Relaxed structures from a DFT study of these cases:
- an O vacancy with added N near the interface of amorphous HfO2 on amorphous In3GaZn2O8
- an O vacancy near the interface of amorphous HfO2 on amorphous In3GaZn2O8

They can include metastable forms and reference structures, such as a clean host or a free molecule. Learned potentials proposed many of the starting structures, and made any amorphous part.

A periodic cell (Ga10Hf40In30NO159Zn20, charge +3, net moment 2 μB), relaxed in r2SCAN:
260
Lattice="11 0 0 0 11 0 0 0 26.6804" pbc="T T T"
O 7.888 0.957 0
In 1.717 9.248 0.255
O 4.32 5.742 0.359
O 5.03 0.03 0.534
Ga 0.83 4.096 0.714
O 3.457 8.26 0.755
In 9.615 1.845 0.914
O 10.504 5.402 0.92
Zn 4.975 1.888 1.072
O 0.407 7.773 1.128
O 6.963 5.34 1.434
Zn 6.902 7.429 1.441
O 7.386 9.636 1.487
O 8.855 7.347 1.668
In 9.603 9.398 1.781
O 0.54 2.645 1.881
In 4.854 9.505 1.948
O 0.683 10.192 1.911
In 1.815 0.955 1.958
O 1.919 5.015 2.04
Zn 7.183 0.475 2.113
In 3.638 6.52 2.13
In 8.84 5.263 2.308
O 9.207 0.41 2.436
O 3.498 2.16 2.444
Zn 5.833 4.135 2.361
Ga 0.716 6.446 2.393
O 6.337 2.293 2.505
O 9.081 3.209 2.745
O 5.368 7.611 2.796
O 3.108 10.412 2.926
Zn 2.977 3.806 3.304
O 2.086 7.301 3.347
O 4.563 5.006 3.506
O 5.772 10.755 3.515
O 10.531 5.819 3.668
In 1.554 9.237 3.711
Zn 4.205 0.862 3.768
Zn 7.668 2.44 3.914
In 10.929 3.494 3.877
O 10.279 9.091 3.912
O 0.633 1.332 4.1
O 7.931 5.596 4.283
In 9.948 0.149 4.442
In 5.796 6.541 4.645
In 9.263 7.358 4.62
O 8.019 0.721 4.89
O 1.849 3.721 4.928
O 7.308 8.048 4.872
In 6.714 9.925 5.182
O 3.379 1.203 5.506
O 7.117 3.13 5.682
O 9.889 3.635 5.686
O 3.886 6.859 5.753
O 1.878 9.255 5.785
Ga 8.175 4.639 5.883
In 1.43 1.633 5.978
In 2.654 5.223 6.203
O 4.8 9.608 6.245
O 6.352 5.53 6.421
O 10.723 0.172 6.46
O 9.919 7.867 6.533
Ga 3.349 8.424 6.554
Ga 4.445 0.348 6.652
Zn 0.26 9.229 6.85
In 7.725 1.43 6.887
Zn 5.57 3.635 6.863
O 7.513 10.346 7.082
O 5.627 1.562 7.257
O 3.871 4.211 7.504
O 1.058 5.496 7.456
O 8.818 5.222 7.561
In 10.643 3.969 7.692
O 0.987 2.204 7.94
Ga 9.163 7.001 7.926
Zn 6.147 6.382 8.043
O 9.1 2.311 8.145
O 2.872 8.075 8.327
O 3.638 10.934 8.386
In 10.39 0.59 8.556
O 7.564 7.59 8.705
O 0.478 9.739 8.765
O 6.264 3.704 8.915
Zn 1.482 6.678 8.943
In 7.212 9.742 8.994
N 4.649 10.721 9.156
Zn 5.634 1.76 9.309
O 10.421 7.025 9.292
Zn 2.035 2.041 9.532
O 7.204 0.816 9.644
In 4.288 4.453 9.57
In 8.151 3.59 9.675
In 2.337 9.582 9.739
O 10.194 4.267 9.819
O 5.32 6.361 9.776
O 9.145 10.035 9.755
O 3.95 2.412 9.88
O 2.653 5.681 10.247
Ga 10.458 8.785 10.286
O 10.47 1.227 10.523
O 2.24 0.424 10.691
Ga 9.867 5.949 10.809
O 1.248 8.018 10.766
O 6.373 9.088 10.823
In 7.049 7.105 10.944
O 8.069 5.298 11.113
In 3.84 7.161 11.148
In 8.542 0.607 11.239
O 1.666 2.967 11.26
O 9.136 7.706 11.353
O 3.614 9.168 11.469
O 8.454 2.721 11.633
In 10.601 3.043 11.658
Ga 5.201 10.088 11.808
Zn 0.768 0.405 11.941
In 3.593 1.919 11.944
O 4.089 4.101 12.04
In 2.055 4.814 12.148
O 10.81 9.705 12.137
O 5.423 0.878 12.223
O 10.895 5.26 12.2
O 5.486 6.771 12.506
Zn 8.058 4.195 12.88
In 1.3 8.317 12.868
O 7.918 10.612 12.925
O 2.671 6.639 13.125
O 10.76 1.531 13.19
Ga 5.027 5.103 13.243
In 9.139 8.831 13.169
O 2.571 0.956 13.514
O 5.206 9.81 13.704
O 6.412 4.062 13.764
O 10.682 7.477 13.904
O 1.241 3.925 13.957
O 7.742 7.67 14.066
Zn 5.895 7.979 14.07
Hf 6.379 0.426 14.278
O 9.218 4.509 14.391
Hf 10.955 5.557 14.418
Zn 3.349 10.383 14.391
Hf 1.206 2.033 14.719
O 2.263 8.75 14.685
Zn 9.839 0.717 14.803
O 4.34 5.309 14.963
O 5.178 1.914 15.071
O 8.108 0.388 15.366
Hf 3.151 6.991 15.389
O 0.538 10.93 15.373
Zn 8.289 6.719 15.602
O 10.484 2.418 15.715
O 4.905 7.974 15.704
Hf 5.827 3.887 15.762
O 1.485 5.913 15.828
O 2.483 2.393 16.229
O 5.876 10.765 16.183
O 7.483 2.757 16.329
O 9.979 5.923 16.257
O 3.124 10.72 16.311
O 6.956 5.431 16.378
Hf 9.239 3.838 16.457
Hf 1.369 9.718 16.72
Hf 4.348 1.213 16.875
O 7.641 7.943 17.052
Hf 5.817 8.939 17.248
Hf 7.793 0.897 17.331
O 4.699 3.396 17.338
O 2.511 7.834 17.284
O 10.804 8.277 17.374
O 0.129 4.12 17.606
O 9.492 10.679 17.649
Hf 0.646 6.405 17.682
Hf 2.002 3.315 17.929
O 9.224 2.08 18.238
O 8.607 4.634 18.222
O 5.956 1.272 18.323
Hf 9.047 8.801 18.346
Hf 7.066 6.017 18.363
O 5.309 7.388 18.445
O 4.497 9.914 18.539
O 7.235 10.03 18.532
O 1.293 10.664 18.486
O 3.363 1.888 18.68
O 2.186 5.181 18.717
O 0.885 2.126 19.123
Hf 10.477 0.561 19.244
O 5.975 4.822 19.371
Hf 3.606 8.154 19.403
Hf 5.242 3.002 19.458
Hf 10.039 3.681 19.451
O 10.671 5.876 19.508
O 8.337 7.186 19.494
O 1.488 7.718 19.737
O 10.011 9.487 19.999
Hf 2.504 0.671 20.101
Hf 5.907 10.713 20.063
O 6.824 2.428 20.514
O 4.515 1.04 20.737
O 9.817 1.941 20.705
O 8.711 4.505 20.75
Hf 1.522 5.779 20.654
O 3.618 6.578 20.667
O 2.716 9.705 20.746
O 5.084 9.044 20.925
O 0.634 0.182 21.009
O 0.488 3.988 21.031
O 4.282 3.688 21.147
Hf 9.284 6.355 21.157
Hf 0.701 9.072 21.202
O 7.343 10.673 21.401
O 2.295 1.923 21.72
O 0.098 6.981 21.886
Hf 7.477 3.479 22.003
Hf 0.313 2.139 22.081
O 8.014 7.618 22.101
Hf 4.394 5.489 22.223
O 6.404 5.2 22.4
O 2.253 5.631 22.546
Hf 3.901 9.131 22.607
Hf 4.142 2.15 22.66
Hf 8.201 9.528 22.678
O 1.956 8.56 22.832
O 10.214 9.405 22.803
O 4.188 0.029 23.127
O 8.847 5.382 23.102
O 6.181 2.356 23.271
O 8.884 2.609 23.284
O 4.797 7.367 23.294
O 4.031 4.051 23.631
O 0.601 0.669 23.728
O 0.435 3.251 23.805
Hf 7.243 6.588 23.812
Hf 1.346 6.862 23.83
O 7.264 8.645 24.281
O 8.603 10.915 24.284
Hf 9.721 4.194 24.531
O 3.21 1.838 24.571
Hf 7.508 1.703 24.688
Hf 10.505 10.251 24.693
O 6.12 0.18 24.941
O 10.918 5.907 24.909
O 3.715 9.194 24.881
O 5.738 5.789 25.018
O 2.791 6.296 25.07
O 0.567 8.497 25.248
Hf 4.112 0.116 25.266
Hf 1.173 1.9 25.261
O 8.053 3.494 25.518
O 8.381 6.275 25.529
Hf 3.862 4.323 25.599
Hf 4.468 7.378 25.604
Hf 7.274 9.87 26.066
O 10.83 0.579 26.204
O 10.602 3.138 26.181
O 9.282 9.141 26.24
O 2.175 3.511 26.29
Zn 6.784 4.708 26.298
Hf 10.032 7.11 26.345
O 5.294 3.175 26.391
O 2.363 0.313 26.516
O 6.016 8.296 26.573

A periodic cell (Ga10Hf40In30NO159Zn20, charge +1), relaxed in r2SCAN:
260
Lattice="11 0 0 0 11 0 0 0 26.6804" pbc="T T T"
O 4.316 5.749 0.345
In 1.731 9.254 0.261
O 5.045 0.02 0.522
Ga 0.835 4.087 0.725
O 3.477 8.267 0.742
In 9.619 1.84 0.925
O 10.519 5.399 0.91
Zn 4.987 1.868 1.139
O 0.428 7.762 1.106
O 6.977 5.345 1.419
Zn 6.907 7.43 1.437
O 7.404 9.639 1.476
O 8.868 7.346 1.59
In 9.612 9.393 1.785
O 0.566 2.622 1.871
O 0.694 10.183 1.903
In 1.837 0.945 2.013
O 1.929 4.996 2.044
In 4.854 9.519 1.969
In 3.654 6.51 2.131
Zn 7.206 0.453 2.178
In 8.857 5.279 2.304
O 9.23 0.402 2.437
O 6.441 2.318 2.428
Zn 5.88 4.137 2.397
Ga 0.727 6.438 2.385
O 3.542 2.103 2.541
O 9.121 3.219 2.709
O 5.378 7.614 2.778
O 3.105 10.386 2.943
Zn 3.01 3.786 3.325
O 2.096 7.303 3.308
O 4.577 5.003 3.476
O 5.776 10.78 3.49
O 10.538 5.838 3.666
In 1.541 9.22 3.724
Zn 7.717 2.446 3.899
In 10.945 3.471 3.885
O 10.268 9.072 3.89
Zn 4.153 0.754 3.955
O 0.65 1.299 4.101
O 7.935 5.615 4.239
In 9.95 0.124 4.477
In 5.786 6.576 4.665
In 9.27 7.356 4.677
O 7.319 8.077 4.824
O 8.022 0.722 4.852
O 1.854 3.705 4.921
In 6.687 9.943 5.206
O 7.084 3.116 5.624
O 9.844 3.568 5.644
O 3.37 1.127 5.678
O 3.849 6.825 5.674
Ga 8.118 4.639 5.838
O 1.88 9.216 5.76
In 1.427 1.606 6.009
O 4.711 9.631 5.975
In 2.628 5.217 6.229
O 6.345 5.506 6.366
O 10.757 0.147 6.46
Ga 3.393 8.395 6.525
O 9.949 7.919 6.56
Zn 5.522 3.571 6.847
Ga 4.353 0.202 6.925
In 7.66 1.426 6.868
Zn 0.356 9.21 6.92
O 7.609 10.343 7.054
O 5.602 1.564 7.237
O 8.86 5.282 7.429
O 1 5.417 7.446
O 3.838 4.188 7.508
In 10.552 3.927 7.686
Ga 9.213 7.011 7.938
O 0.934 2.19 7.961
O 9.055 2.291 8.115
Zn 6.356 6.077 8.162
O 2.694 8.011 8.196
In 10.324 0.558 8.536
O 5.08 9.361 8.722
N 4.259 10.598 8.738
O 6.329 4.037 8.784
O 7.614 7.49 8.763
O 0.514 9.785 8.818
Zn 1.464 6.641 8.904
In 7.138 9.645 8.944
Zn 5.315 1.242 9.283
O 10.475 7.002 9.309
Zn 2.01 2.084 9.531
O 7.147 0.953 9.632
In 4.321 4.442 9.562
In 2.522 9.695 9.609
In 7.997 3.362 9.74
O 9.104 9.998 9.694
O 10.031 4.224 9.808
O 5.295 6.381 9.823
O 3.947 2.424 9.878
O 2.639 5.651 10.227
Ga 10.515 8.79 10.256
O 10.363 1.211 10.509
O 2.221 0.482 10.721
O 1.389 8.097 10.742
Ga 9.79 5.901 10.79
In 7.015 7.101 10.974
In 3.775 7.215 11.051
O 6.665 9.17 11.086
In 8.443 0.514 11.206
O 1.599 2.984 11.247
O 7.996 5.269 11.169
O 9.167 7.667 11.327
O 3.677 9.209 11.491
In 10.535 3.026 11.632
O 8.396 2.656 11.717
Ga 5.266 10.054 11.842
Zn 0.693 0.396 11.852
In 3.573 1.885 11.931
O 4.05 4.066 12.068
In 2.027 4.813 12.12
O 10.782 9.687 12.082
O 5.443 0.866 12.245
O 10.856 5.236 12.184
O 5.396 6.791 12.523
In 1.308 8.345 12.832
Zn 8.026 4.212 12.89
O 8.038 10.693 13.043
In 9.113 8.8 13.112
O 10.792 1.523 13.173
Ga 4.977 5.113 13.234
O 2.595 6.618 13.167
O 2.619 0.994 13.572
O 6.381 4.102 13.788
O 5.241 9.828 13.758
O 10.686 7.498 13.886
O 1.231 3.937 13.967
O 7.725 7.667 14.065
Zn 5.871 7.966 14.064
Hf 6.391 0.449 14.294
O 9.204 4.537 14.396
Hf 10.955 5.576 14.387
Zn 3.369 10.39 14.385
Zn 9.806 0.711 14.727
Hf 1.195 2.043 14.698
O 2.257 8.778 14.669
O 4.31 5.314 14.975
O 5.191 1.938 15.098
O 8.101 0.433 15.423
Hf 3.126 6.994 15.356
O 0.505 10.932 15.377
Zn 8.289 6.728 15.597
O 10.457 2.417 15.694
O 4.884 7.975 15.714
Hf 5.808 3.917 15.77
O 1.474 5.922 15.83
O 2.466 2.388 16.235
O 9.984 5.942 16.248
O 5.867 10.785 16.207
O 3.12 10.726 16.319
O 7.472 2.804 16.364
Hf 9.251 3.85 16.438
O 6.926 5.471 16.384
Hf 1.363 9.738 16.704
Hf 4.337 1.226 16.873
O 7.639 7.965 17.052
Hf 5.81 8.949 17.236
O 4.659 3.422 17.348
O 2.488 7.841 17.28
Hf 7.788 0.93 17.354
O 10.792 8.295 17.379
O 0.136 4.127 17.598
Hf 0.645 6.426 17.667
O 9.483 10.7 17.675
Hf 2.014 3.33 17.922
O 9.232 2.101 18.25
O 8.617 4.66 18.209
O 5.941 1.293 18.333
Hf 9.041 8.821 18.35
Hf 7.072 6.031 18.36
O 5.309 7.406 18.452
O 4.492 9.922 18.544
O 7.226 10.044 18.541
O 1.288 10.679 18.487
O 3.359 1.897 18.688
O 2.186 5.199 18.718
O 0.888 2.147 19.127
Hf 10.483 0.579 19.247
Hf 10.045 3.697 19.44
O 5.974 4.833 19.361
Hf 3.604 8.166 19.397
Hf 5.235 3.017 19.458
O 10.675 5.888 19.504
O 8.341 7.202 19.495
O 1.489 7.733 19.743
O 10.009 9.497 20.009
Hf 2.501 0.685 20.105
Hf 5.902 10.72 20.062
O 6.823 2.449 20.515
Hf 1.525 5.791 20.648
O 4.513 1.053 20.741
O 9.819 1.958 20.709
O 8.704 4.516 20.729
O 3.622 6.592 20.668
O 2.719 9.72 20.747
O 5.085 9.053 20.928
O 0.633 0.195 21.014
O 0.482 4.006 21.037
O 4.275 3.702 21.145
Hf 9.291 6.358 21.15
Hf 0.704 9.084 21.202
O 7.338 10.679 21.402
O 2.293 1.938 21.724
O 0.102 6.988 21.884
Hf 7.49 3.491 22.004
Hf 0.31 2.157 22.09
O 8.022 7.616 22.097
Hf 4.394 5.5 22.226
O 6.405 5.205 22.396
O 2.256 5.638 22.541
Hf 3.906 9.141 22.611
Hf 4.146 2.158 22.662
Hf 8.212 9.529 22.667
O 1.963 8.567 22.828
O 10.226 9.403 22.799
O 4.188 0.04 23.126
O 8.849 5.37 23.082
O 6.187 2.363 23.262
O 8.9 2.613 23.279
O 4.806 7.374 23.291
O 4.036 4.058 23.631
O 0.605 0.68 23.726
O 0.437 3.262 23.812
Hf 7.25 6.588 23.814
Hf 1.351 6.869 23.829
O 7.281 8.649 24.269
O 8.617 10.918 24.256
Hf 9.718 4.208 24.542
O 3.212 1.845 24.569
Hf 7.523 1.696 24.677
Hf 10.513 10.253 24.692
O 6.129 0.182 24.924
O 10.928 5.91 24.901
O 3.731 9.205 24.875
O 5.747 5.786 25.016
O 2.798 6.307 25.056
O 0.583 8.506 25.24
Hf 4.121 0.128 25.275
Hf 1.174 1.9 25.27
O 8.036 3.499 25.497
O 8.406 6.256 25.498
Hf 3.864 4.32 25.602
Hf 4.477 7.384 25.608
Hf 7.282 9.881 26.068
O 10.839 0.573 26.199
O 10.593 3.133 26.182
O 9.291 9.148 26.218
O 2.167 3.523 26.277
Zn 6.758 4.678 26.309
Hf 10.038 7.121 26.342
O 5.261 3.155 26.413
O 2.376 0.324 26.522
O 6.042 8.288 26.549
O 7.918 0.948 26.644

A periodic cell (Ga10Hf40In30NO159Zn20, net moment 1 μB), relaxed in r2SCAN:
260
Lattice="11 0 0 0 11 0 0 0 26.6804" pbc="T T T"
In 1.716 9.213 0.241
O 4.348 5.723 0.334
O 5.04 10.994 0.509
O 3.473 8.253 0.731
Ga 0.834 4.076 0.753
In 9.61 1.834 0.949
O 10.474 5.363 0.907
Zn 5.053 1.867 1.091
O 0.419 7.742 1.116
O 7.009 5.311 1.436
Zn 6.889 7.398 1.429
O 7.393 9.647 1.467
O 8.841 7.349 1.563
In 9.585 9.402 1.761
In 1.899 0.923 1.939
O 0.591 2.577 1.915
O 0.675 10.196 1.853
O 1.932 5.066 1.955
In 4.818 9.516 1.984
In 3.635 6.487 2.113
Zn 7.179 0.418 2.254
O 3.574 2.121 2.404
O 6.463 2.32 2.438
In 8.886 5.267 2.358
Ga 0.729 6.443 2.438
O 9.191 0.413 2.469
Zn 5.911 4.146 2.462
O 9.163 3.2 2.79
O 5.357 7.608 2.756
O 3.077 10.407 2.982
Zn 3.065 3.727 3.32
O 2.11 7.348 3.318
O 4.592 5.024 3.494
O 5.741 10.757 3.499
O 10.45 6.012 3.666
In 1.457 9.241 3.672
Zn 7.709 2.445 3.933
O 10.216 9.103 3.86
Zn 4.186 0.784 3.973
In 0.023 3.254 3.98
O 0.626 1.142 4.263
O 7.867 5.653 4.259
In 9.817 0.091 4.518
In 9.157 7.436 4.639
O 1.787 4.107 4.654
In 5.724 6.637 4.68
O 7.899 0.705 4.929
O 7.221 8.171 4.865
O 3.304 1.739 5.321
In 6.441 9.981 5.38
O 7.141 3.185 5.653
O 9.891 3.651 5.654
O 3.772 6.856 5.744
Ga 8.255 4.662 5.803
O 1.724 9.38 5.763
In 1.518 0.708 6.141
O 4.546 9.743 6.074
In 2.589 5.197 6.188
O 6.308 5.654 6.421
O 9.856 7.872 6.545
Ga 3.32 8.512 6.475
O 10.492 10.961 6.537
In 7.619 1.443 6.923
Zn 5.765 3.844 6.949
Zn 0.212 9.111 7.03
Ga 3.846 1.969 7.055
O 7.368 10.392 7.229
O 5.617 1.795 7.426
O 3.797 3.876 7.377
O 8.842 5.266 7.458
O 1.092 5.434 7.549
In 10.608 3.922 7.702
N 2.821 0.552 7.842
O 0.822 2.146 7.938
Ga 9.119 7.007 7.95
O 9.043 2.334 8.095
Zn 6.255 6.258 8.193
O 2.804 8.147 8.234
In 10.291 0.581 8.578
O 7.552 7.585 8.787
O 6.329 4.225 8.88
O 0.532 9.774 8.871
Zn 1.48 6.74 8.966
In 7.039 9.697 9.122
Zn 5.382 1.226 9.343
O 10.418 7.021 9.265
In 2.739 9.916 9.406
Zn 2.001 1.989 9.464
O 7.251 1.214 9.738
In 4.363 4.442 9.681
O 9.071 10.038 9.738
O 4.962 10.342 9.653
In 8.005 3.361 9.764
O 10.042 4.234 9.82
O 5.226 6.505 9.838
O 3.978 2.424 9.869
O 2.671 5.611 10.207
Ga 10.543 8.791 10.259
O 10.423 1.22 10.538
O 2.305 0.465 10.746
O 1.332 7.921 10.738
Ga 9.809 5.914 10.781
In 7.001 7.074 11.039
In 3.682 7.243 11.087
O 1.641 2.966 11.212
O 8.004 5.273 11.179
O 6.668 9.109 11.201
In 8.517 0.572 11.268
O 9.182 7.664 11.325
In 10.581 3.041 11.639
O 3.507 9.188 11.642
Ga 5.147 10.11 11.617
O 8.472 2.7 11.787
Zn 0.757 0.379 11.857
In 3.58 1.9 11.938
O 4.075 4.078 12.056
In 2.025 4.801 12.109
O 10.824 9.681 12.067
O 10.868 5.24 12.186
O 5.44 0.885 12.26
O 5.356 6.78 12.531
In 1.353 8.354 12.8
Zn 8.041 4.234 12.914
In 9.135 8.79 13.099
O 8.099 10.7 13.069
O 10.813 1.501 13.165
O 2.574 6.579 13.201
Ga 4.97 5.121 13.261
O 2.61 0.992 13.571
O 5.22 9.845 13.693
O 6.384 4.113 13.796
O 10.711 7.511 13.888
O 1.227 3.921 13.955
O 7.721 7.659 14.034
Zn 5.87 8.031 13.999
Hf 6.365 0.424 14.241
Zn 3.383 10.363 14.341
O 9.209 4.586 14.413
Hf 10.981 5.596 14.389
Zn 9.775 0.705 14.691
Hf 1.182 2.027 14.699
O 2.247 8.765 14.688
O 4.301 5.29 14.998
O 5.199 1.933 15.097
O 8.075 0.441 15.42
Hf 3.136 6.988 15.363
O 0.481 10.933 15.379
Zn 8.284 6.715 15.566
O 10.433 2.418 15.675
O 4.9 7.968 15.682
Hf 5.813 3.901 15.774
O 1.487 5.908 15.847
O 2.46 2.381 16.232
O 5.845 10.764 16.184
O 9.998 5.957 16.259
O 3.11 10.725 16.291
O 7.48 2.812 16.38
Hf 9.257 3.863 16.433
O 6.936 5.462 16.38
Hf 1.363 9.736 16.676
Hf 4.335 1.21 16.854
O 7.645 7.955 17.037
Hf 5.813 8.939 17.211
Hf 7.788 0.928 17.34
O 4.651 3.413 17.348
O 2.509 7.829 17.295
O 10.803 8.294 17.377
O 0.139 4.115 17.595
Hf 0.647 6.422 17.671
O 9.482 10.691 17.667
Hf 2.021 3.321 17.919
O 8.624 4.654 18.212
O 5.939 1.279 18.32
O 9.238 2.087 18.255
Hf 9.043 8.813 18.335
Hf 7.075 6.023 18.35
O 5.31 7.392 18.435
O 4.489 9.905 18.529
O 7.224 10.031 18.526
O 1.29 10.673 18.474
O 3.359 1.881 18.679
O 2.188 5.186 18.724
O 0.891 2.138 19.126
Hf 10.485 0.566 19.238
O 5.978 4.819 19.348
Hf 5.236 3.002 19.448
Hf 10.049 3.682 19.437
Hf 3.598 8.149 19.37
O 10.676 5.872 19.505
O 8.345 7.193 19.487
O 1.481 7.717 19.738
O 10.01 9.486 19.999
Hf 5.901 10.703 20.045
Hf 2.501 0.669 20.093
O 6.826 2.438 20.504
Hf 1.525 5.779 20.649
O 4.515 1.039 20.731
O 9.822 1.943 20.713
O 8.708 4.502 20.728
O 3.62 6.585 20.665
O 2.718 9.701 20.733
O 5.089 9.041 20.917
O 0.636 0.18 21.008
O 0.485 3.994 21.04
O 4.276 3.689 21.137
Hf 9.291 6.346 21.143
Hf 0.701 9.071 21.196
O 7.338 10.666 21.385
O 2.294 1.924 21.715
O 0.098 6.976 21.884
Hf 7.49 3.478 21.998
Hf 0.313 2.143 22.088
O 8.025 7.608 22.089
Hf 4.394 5.488 22.22
O 6.407 5.194 22.384
O 2.256 5.63 22.541
Hf 3.905 9.122 22.594
Hf 4.145 2.144 22.654
Hf 8.206 9.523 22.661
O 1.962 8.552 22.821
O 10.22 9.396 22.793
O 4.185 0.022 23.112
O 8.855 5.359 23.079
O 6.183 2.353 23.25
O 8.89 2.608 23.286
O 4.805 7.356 23.279
O 4.028 4.046 23.625
O 0.598 0.668 23.72
O 0.428 3.248 23.818
Hf 7.254 6.579 23.805
Hf 1.346 6.857 23.835
O 8.608 10.916 24.246
O 7.273 8.641 24.259
O 3.207 1.828 24.556
Hf 9.714 4.205 24.554
Hf 7.514 1.699 24.683
Hf 10.499 10.246 24.69
O 6.124 0.178 24.918
O 10.931 5.895 24.912
O 3.739 9.184 24.858
O 5.755 5.774 25
O 2.798 6.293 25.059
O 0.574 8.493 25.229
Hf 4.117 0.108 25.259
Hf 1.164 1.89 25.268
O 8.043 3.497 25.507
O 8.404 6.242 25.484
Hf 3.862 4.294 25.601
Hf 4.486 7.364 25.597
Hf 7.269 9.879 26.07
O 10.827 0.568 26.193
O 10.601 3.116 26.205
O 9.282 9.143 26.209
O 5.297 3.122 26.335
O 2.169 3.49 26.29
Zn 6.758 4.677 26.319
Hf 10.023 7.094 26.368
O 2.369 0.286 26.493
O 6.046 8.268 26.539
O 7.922 0.947 26.636
